Relaxed structures from a DFT study of atomic Zn adsorbed on Ir(111) precovered with 15.5 Zn per nm²

They can include metastable forms and reference structures, such as a clean host or a free molecule. Learned potentials proposed many of the starting structures, and made any amorphous part.

A slab (Ir96Zn17), relaxed in rev-vdW-DF2 with the first 64 atoms held:
113
Lattice="10.9144 0 0 -5.4572 9.4522 0 0 0 27.5" pbc="T T F"
Ir 1.364 0.788 6
Ir 4.093 0.788 6
Ir 6.822 0.788 6
Ir 9.55 0.788 6
Ir 0 3.151 6
Ir 2.729 3.151 6
Ir 5.457 3.151 6
Ir 8.186 3.151 6
Ir -1.364 5.514 6
Ir 1.364 5.514 6
Ir 4.093 5.514 6
Ir 6.822 5.514 6
Ir -2.729 7.877 6
Ir 0 7.877 6
Ir 2.729 7.877 6
Ir 5.457 7.877 6
Ir 0 0 8.228
Ir 2.729 0 8.228
Ir 5.457 0 8.228
Ir 8.186 0 8.228
Ir -1.364 2.363 8.228
Ir 1.364 2.363 8.228
Ir 4.093 2.363 8.228
Ir 6.822 2.363 8.228
Ir -2.729 4.726 8.228
Ir 0 4.726 8.228
Ir 2.729 4.726 8.228
Ir 5.457 4.726 8.228
Ir -4.093 7.089 8.228
Ir -1.364 7.089 8.228
Ir 1.364 7.089 8.228
Ir 4.093 7.089 8.228
Ir 0 1.575 10.456
Ir 2.729 1.575 10.456
Ir 5.457 1.575 10.456
Ir 8.186 1.575 10.456
Ir -1.364 3.938 10.456
Ir 1.364 3.938 10.456
Ir 4.093 3.938 10.456
Ir 6.822 3.938 10.456
Ir -2.729 6.301 10.456
Ir 0 6.301 10.456
Ir 2.729 6.301 10.456
Ir 5.457 6.301 10.456
Ir -4.093 8.665 10.456
Ir -1.364 8.665 10.456
Ir 1.364 8.665 10.456
Ir 4.093 8.665 10.456
Ir 1.364 0.788 12.684
Ir 4.093 0.788 12.684
Ir 6.822 0.788 12.684
Ir 9.55 0.788 12.684
Ir 0 3.151 12.684
Ir 2.729 3.151 12.684
Ir 5.457 3.151 12.684
Ir 8.186 3.151 12.684
Ir -1.364 5.514 12.684
Ir 1.364 5.514 12.684
Ir 4.093 5.514 12.684
Ir 6.822 5.514 12.684
Ir -2.729 7.877 12.684
Ir 0 7.877 12.684
Ir 2.729 7.877 12.684
Ir 5.457 7.877 12.684
Ir -1.361 2.361 14.892
Ir 1.369 2.361 14.894
Ir 4.096 2.361 14.898
Ir 6.825 2.361 14.897
Ir -2.725 4.73 14.906
Ir 0.004 4.729 14.904
Ir 2.733 4.724 14.897
Ir 5.461 4.724 14.898
Ir -4.084 7.084 14.905
Ir -1.359 7.086 14.904
Ir 1.364 7.084 14.904
Ir 4.096 7.086 14.894
Ir -2.72 9.447 14.905
Ir -0.001 9.447 14.906
Ir 2.732 9.45 14.892
Ir -5.455 9.451 14.89
Ir 0.011 1.568 17.114
Ir 2.738 1.572 17.121
Ir 5.471 1.571 17.121
Ir 8.198 1.568 17.116
Ir -1.351 3.92 17.114
Ir 1.379 3.928 17.12
Ir 4.105 3.931 17.125
Ir 6.832 3.928 17.121
Ir -2.717 6.295 17.147
Ir 0.011 6.295 17.147
Ir 2.745 6.294 17.12
Ir 5.465 6.295 17.121
Ir -4.093 8.665 17.113
Ir -1.353 8.657 17.147
Ir 1.387 8.662 17.114
Ir 4.105 8.658 17.114
Zn 1.362 0.803 19.313
Zn 4.103 0.809 19.304
Zn 6.846 0.801 19.312
Zn 9.562 0.78 19.31
Zn 0.025 3.122 19.312
Zn 2.744 3.146 19.318
Zn 5.466 3.146 19.318
Zn 8.186 3.122 19.312
Zn -1.348 5.408 19.294
Zn 1.402 5.492 19.304
Zn 4.105 5.502 19.318
Zn 6.808 5.494 19.304
Zn -2.809 7.923 19.293
Zn 0.1 7.916 19.294
Zn 2.766 7.869 19.312
Zn 5.443 7.871 19.313
Zn -1.37 7.092 21.285

A slab (Ir96Zn17), relaxed in rev-vdW-DF2 with the first 64 atoms held:
113
Lattice="10.9144 0 0 -5.4572 9.4522 0 0 0 27.5" pbc="T T F"
Ir 1.364 0.788 6
Ir 4.093 0.788 6
Ir 6.822 0.788 6
Ir 9.55 0.788 6
Ir 0 3.151 6
Ir 2.729 3.151 6
Ir 5.457 3.151 6
Ir 8.186 3.151 6
Ir -1.364 5.514 6
Ir 1.364 5.514 6
Ir 4.093 5.514 6
Ir 6.822 5.514 6
Ir -2.729 7.877 6
Ir 0 7.877 6
Ir 2.729 7.877 6
Ir 5.457 7.877 6
Ir 0 0 8.228
Ir 2.729 0 8.228
Ir 5.457 0 8.228
Ir 8.186 0 8.228
Ir -1.364 2.363 8.228
Ir 1.364 2.363 8.228
Ir 4.093 2.363 8.228
Ir 6.822 2.363 8.228
Ir -2.729 4.726 8.228
Ir 0 4.726 8.228
Ir 2.729 4.726 8.228
Ir 5.457 4.726 8.228
Ir -4.093 7.089 8.228
Ir -1.364 7.089 8.228
Ir 1.364 7.089 8.228
Ir 4.093 7.089 8.228
Ir 0 1.575 10.456
Ir 2.729 1.575 10.456
Ir 5.457 1.575 10.456
Ir 8.186 1.575 10.456
Ir -1.364 3.938 10.456
Ir 1.364 3.938 10.456
Ir 4.093 3.938 10.456
Ir 6.822 3.938 10.456
Ir -2.729 6.301 10.456
Ir 0 6.301 10.456
Ir 2.729 6.301 10.456
Ir 5.457 6.301 10.456
Ir -4.093 8.665 10.456
Ir -1.364 8.665 10.456
Ir 1.364 8.665 10.456
Ir 4.093 8.665 10.456
Ir 1.364 0.788 12.684
Ir 4.093 0.788 12.684
Ir 6.822 0.788 12.684
Ir 9.55 0.788 12.684
Ir 0 3.151 12.684
Ir 2.729 3.151 12.684
Ir 5.457 3.151 12.684
Ir 8.186 3.151 12.684
Ir -1.364 5.514 12.684
Ir 1.364 5.514 12.684
Ir 4.093 5.514 12.684
Ir 6.822 5.514 12.684
Ir -2.729 7.877 12.684
Ir 0 7.877 12.684
Ir 2.729 7.877 12.684
Ir 5.457 7.877 12.684
Ir 2.734 0.003 14.908
Ir -1.359 2.36 14.898
Ir 1.375 2.356 14.91
Ir 4.093 2.356 14.908
Ir 6.825 2.36 14.899
Ir -2.725 4.724 14.892
Ir 0.005 4.722 14.898
Ir 2.733 4.721 14.899
Ir 5.46 4.721 14.902
Ir -4.088 7.088 14.902
Ir -1.36 7.088 14.899
Ir 1.37 7.087 14.898
Ir 4.096 7.087 14.9
Ir 0.004 9.45 14.898
Ir 2.733 9.448 14.898
Ir -5.451 9.45 14.899
Ir 0.006 1.569 17.121
Ir 5.477 1.568 17.122
Ir 8.2 1.568 17.121
Ir -1.354 3.932 17.12
Ir 1.372 3.936 17.12
Ir 4.11 3.934 17.122
Ir 6.837 3.931 17.122
Ir -2.715 6.291 17.122
Ir 0.013 6.293 17.121
Ir 2.742 6.295 17.127
Ir 5.472 6.293 17.123
Ir -4.081 8.652 17.122
Ir -1.348 8.65 17.122
Ir 1.38 8.655 17.126
Ir 4.105 8.656 17.127
Ir 2.741 1.568 17.176
Zn 1.29 0.736 19.294
Zn 4.2 0.725 19.294
Zn 6.864 0.777 19.318
Zn 9.538 0.779 19.319
Zn 5.485 3.149 19.306
Zn 8.2 3.146 19.317
Zn -0.001 3.151 19.309
Zn 2.735 3.242 19.294
Zn -1.354 5.503 19.317
Zn 1.365 5.529 19.319
Zn 4.118 5.529 19.318
Zn 6.839 5.503 19.317
Zn 0.03 7.844 19.318
Zn 5.457 7.848 19.318
Zn -2.714 7.853 19.306
Zn 2.743 7.868 19.32
Zn 2.768 1.557 21.311

A slab (Ir96Zn17), relaxed in rev-vdW-DF2 with the first 64 atoms held:
113
Lattice="10.9144 0 0 -5.4572 9.4522 0 0 0 27.5" pbc="T T F"
Ir 1.364 0.788 6
Ir 4.093 0.788 6
Ir 6.822 0.788 6
Ir 9.55 0.788 6
Ir 0 3.151 6
Ir 2.729 3.151 6
Ir 5.457 3.151 6
Ir 8.186 3.151 6
Ir -1.364 5.514 6
Ir 1.364 5.514 6
Ir 4.093 5.514 6
Ir 6.822 5.514 6
Ir -2.729 7.877 6
Ir 0 7.877 6
Ir 2.729 7.877 6
Ir 5.457 7.877 6
Ir 0 0 8.228
Ir 2.729 0 8.228
Ir 5.457 0 8.228
Ir 8.186 0 8.228
Ir -1.364 2.363 8.228
Ir 1.364 2.363 8.228
Ir 4.093 2.363 8.228
Ir 6.822 2.363 8.228
Ir -2.729 4.726 8.228
Ir 0 4.726 8.228
Ir 2.729 4.726 8.228
Ir 5.457 4.726 8.228
Ir -4.093 7.089 8.228
Ir -1.364 7.089 8.228
Ir 1.364 7.089 8.228
Ir 4.093 7.089 8.228
Ir 0 1.575 10.456
Ir 2.729 1.575 10.456
Ir 5.457 1.575 10.456
Ir 8.186 1.575 10.456
Ir -1.364 3.938 10.456
Ir 1.364 3.938 10.456
Ir 4.093 3.938 10.456
Ir 6.822 3.938 10.456
Ir -2.729 6.301 10.456
Ir 0 6.301 10.456
Ir 2.729 6.301 10.456
Ir 5.457 6.301 10.456
Ir -4.093 8.665 10.456
Ir -1.364 8.665 10.456
Ir 1.364 8.665 10.456
Ir 4.093 8.665 10.456
Ir 1.364 0.788 12.684
Ir 4.093 0.788 12.684
Ir 6.822 0.788 12.684
Ir 9.55 0.788 12.684
Ir 0 3.151 12.684
Ir 2.729 3.151 12.684
Ir 5.457 3.151 12.684
Ir 8.186 3.151 12.684
Ir -1.364 5.514 12.684
Ir 1.364 5.514 12.684
Ir 4.093 5.514 12.684
Ir 6.822 5.514 12.684
Ir -2.729 7.877 12.684
Ir 0 7.877 12.684
Ir 2.729 7.877 12.684
Ir 5.457 7.877 12.684
Ir -1.36 2.361 14.896
Ir 1.367 2.362 14.898
Ir 4.097 2.363 14.9
Ir 6.824 2.363 14.897
Ir -2.726 4.725 14.896
Ir 0.004 4.723 14.896
Ir 2.733 4.725 14.897
Ir 5.462 4.73 14.906
Ir -1.363 7.087 14.897
Ir 1.368 7.087 14.896
Ir 4.103 7.083 14.909
Ir 6.82 7.083 14.906
Ir -5.454 9.448 14.898
Ir -2.727 9.448 14.9
Ir 2.732 9.449 14.896
Ir 0.002 9.451 14.891
Ir 0.011 1.57 17.123
Ir 2.741 1.568 17.12
Ir 5.469 1.567 17.119
Ir 8.197 1.568 17.117
Ir -1.351 3.931 17.122
Ir 1.375 3.931 17.124
Ir 4.102 3.927 17.119
Ir 6.835 3.926 17.12
Ir -2.711 6.296 17.12
Ir 0.012 6.296 17.117
Ir 2.733 6.297 17.118
Ir -4.079 8.662 17.12
Ir -1.351 8.659 17.119
Ir 1.373 8.66 17.117
Ir 4.098 8.663 17.118
Ir 5.468 6.295 17.175
Zn 1.386 0.804 19.315
Zn 4.108 0.779 19.314
Zn 6.83 0.779 19.313
Zn 9.548 0.804 19.316
Zn 0.012 3.144 19.316
Zn 2.726 3.124 19.315
Zn 5.469 3.128 19.303
Zn 8.214 3.119 19.315
Zn -1.323 5.505 19.315
Zn 1.35 5.508 19.316
Zn 4.015 5.463 19.292
Zn 6.929 5.452 19.291
Zn -2.703 7.878 19.303
Zn 0.012 7.874 19.313
Zn 2.725 7.879 19.306
Zn 5.462 7.971 19.292
Zn 5.497 6.284 21.308

A slab (Ir96Zn17), relaxed in rev-vdW-DF2 with the first 64 atoms held:
113
Lattice="10.9144 0 0 -5.4572 9.4522 0 0 0 27.5" pbc="T T F"
Ir 1.364 0.788 6
Ir 4.093 0.788 6
Ir 6.822 0.788 6
Ir 9.55 0.788 6
Ir 0 3.151 6
Ir 2.729 3.151 6
Ir 5.457 3.151 6
Ir 8.186 3.151 6
Ir -1.364 5.514 6
Ir 1.364 5.514 6
Ir 4.093 5.514 6
Ir 6.822 5.514 6
Ir -2.729 7.877 6
Ir 0 7.877 6
Ir 2.729 7.877 6
Ir 5.457 7.877 6
Ir 0 0 8.228
Ir 2.729 0 8.228
Ir 5.457 0 8.228
Ir 8.186 0 8.228
Ir -1.364 2.363 8.228
Ir 1.364 2.363 8.228
Ir 4.093 2.363 8.228
Ir 6.822 2.363 8.228
Ir -2.729 4.726 8.228
Ir 0 4.726 8.228
Ir 2.729 4.726 8.228
Ir 5.457 4.726 8.228
Ir -4.093 7.089 8.228
Ir -1.364 7.089 8.228
Ir 1.364 7.089 8.228
Ir 4.093 7.089 8.228
Ir 0 1.575 10.456
Ir 2.729 1.575 10.456
Ir 5.457 1.575 10.456
Ir 8.186 1.575 10.456
Ir -1.364 3.938 10.456
Ir 1.364 3.938 10.456
Ir 4.093 3.938 10.456
Ir 6.822 3.938 10.456
Ir -2.729 6.301 10.456
Ir 0 6.301 10.456
Ir 2.729 6.301 10.456
Ir 5.457 6.301 10.456
Ir -4.093 8.665 10.456
Ir -1.364 8.665 10.456
Ir 1.364 8.665 10.456
Ir 4.093 8.665 10.456
Ir 1.364 0.788 12.684
Ir 4.093 0.788 12.684
Ir 6.822 0.788 12.684
Ir 9.55 0.788 12.684
Ir 0 3.151 12.684
Ir 2.729 3.151 12.684
Ir 5.457 3.151 12.684
Ir 8.186 3.151 12.684
Ir -1.364 5.514 12.684
Ir 1.364 5.514 12.684
Ir 4.093 5.514 12.684
Ir 6.822 5.514 12.684
Ir -2.729 7.877 12.684
Ir 0 7.877 12.684
Ir 2.729 7.877 12.684
Ir 5.457 7.877 12.684
Ir 5.459 -0.001 14.89
Ir -1.362 2.361 14.897
Ir 1.367 2.362 14.897
Ir 4.096 2.362 14.891
Ir 6.825 2.362 14.893
Ir -2.726 4.724 14.896
Ir 0.003 4.725 14.897
Ir 2.732 4.731 14.906
Ir 5.46 4.73 14.904
Ir -1.362 7.086 14.893
Ir 1.373 7.084 14.904
Ir 4.097 7.087 14.904
Ir 6.82 7.085 14.904
Ir 2.737 9.447 14.904
Ir 5.455 9.447 14.906
Ir -2.726 9.45 14.891
Ir 0.013 1.572 17.12
Ir 2.74 1.569 17.116
Ir 5.467 1.569 17.114
Ir 8.195 1.572 17.12
Ir -1.353 3.932 17.124
Ir 1.373 3.929 17.12
Ir 4.105 3.921 17.113
Ir 6.835 3.928 17.119
Ir -2.713 6.295 17.119
Ir 0.007 6.295 17.12
Ir 2.739 6.296 17.147
Ir 5.467 6.296 17.148
Ir -4.071 8.663 17.113
Ir -1.354 8.659 17.114
Ir 1.363 8.665 17.112
Ir 4.103 8.658 17.147
Zn 1.388 0.802 19.312
Zn 4.104 0.781 19.31
Zn 6.819 0.804 19.312
Zn 9.559 0.81 19.303
Zn 0.007 3.147 19.318
Zn 2.728 3.123 19.312
Zn 5.481 3.123 19.312
Zn 8.201 3.147 19.318
Zn 4.107 5.407 19.294
Zn -1.354 5.503 19.318
Zn 1.349 5.495 19.303
Zn 6.858 5.493 19.303
Zn -2.692 7.87 19.312
Zn -0.015 7.871 19.312
Zn 2.647 7.924 19.293
Zn 5.556 7.918 19.294
Zn 4.091 7.09 21.284
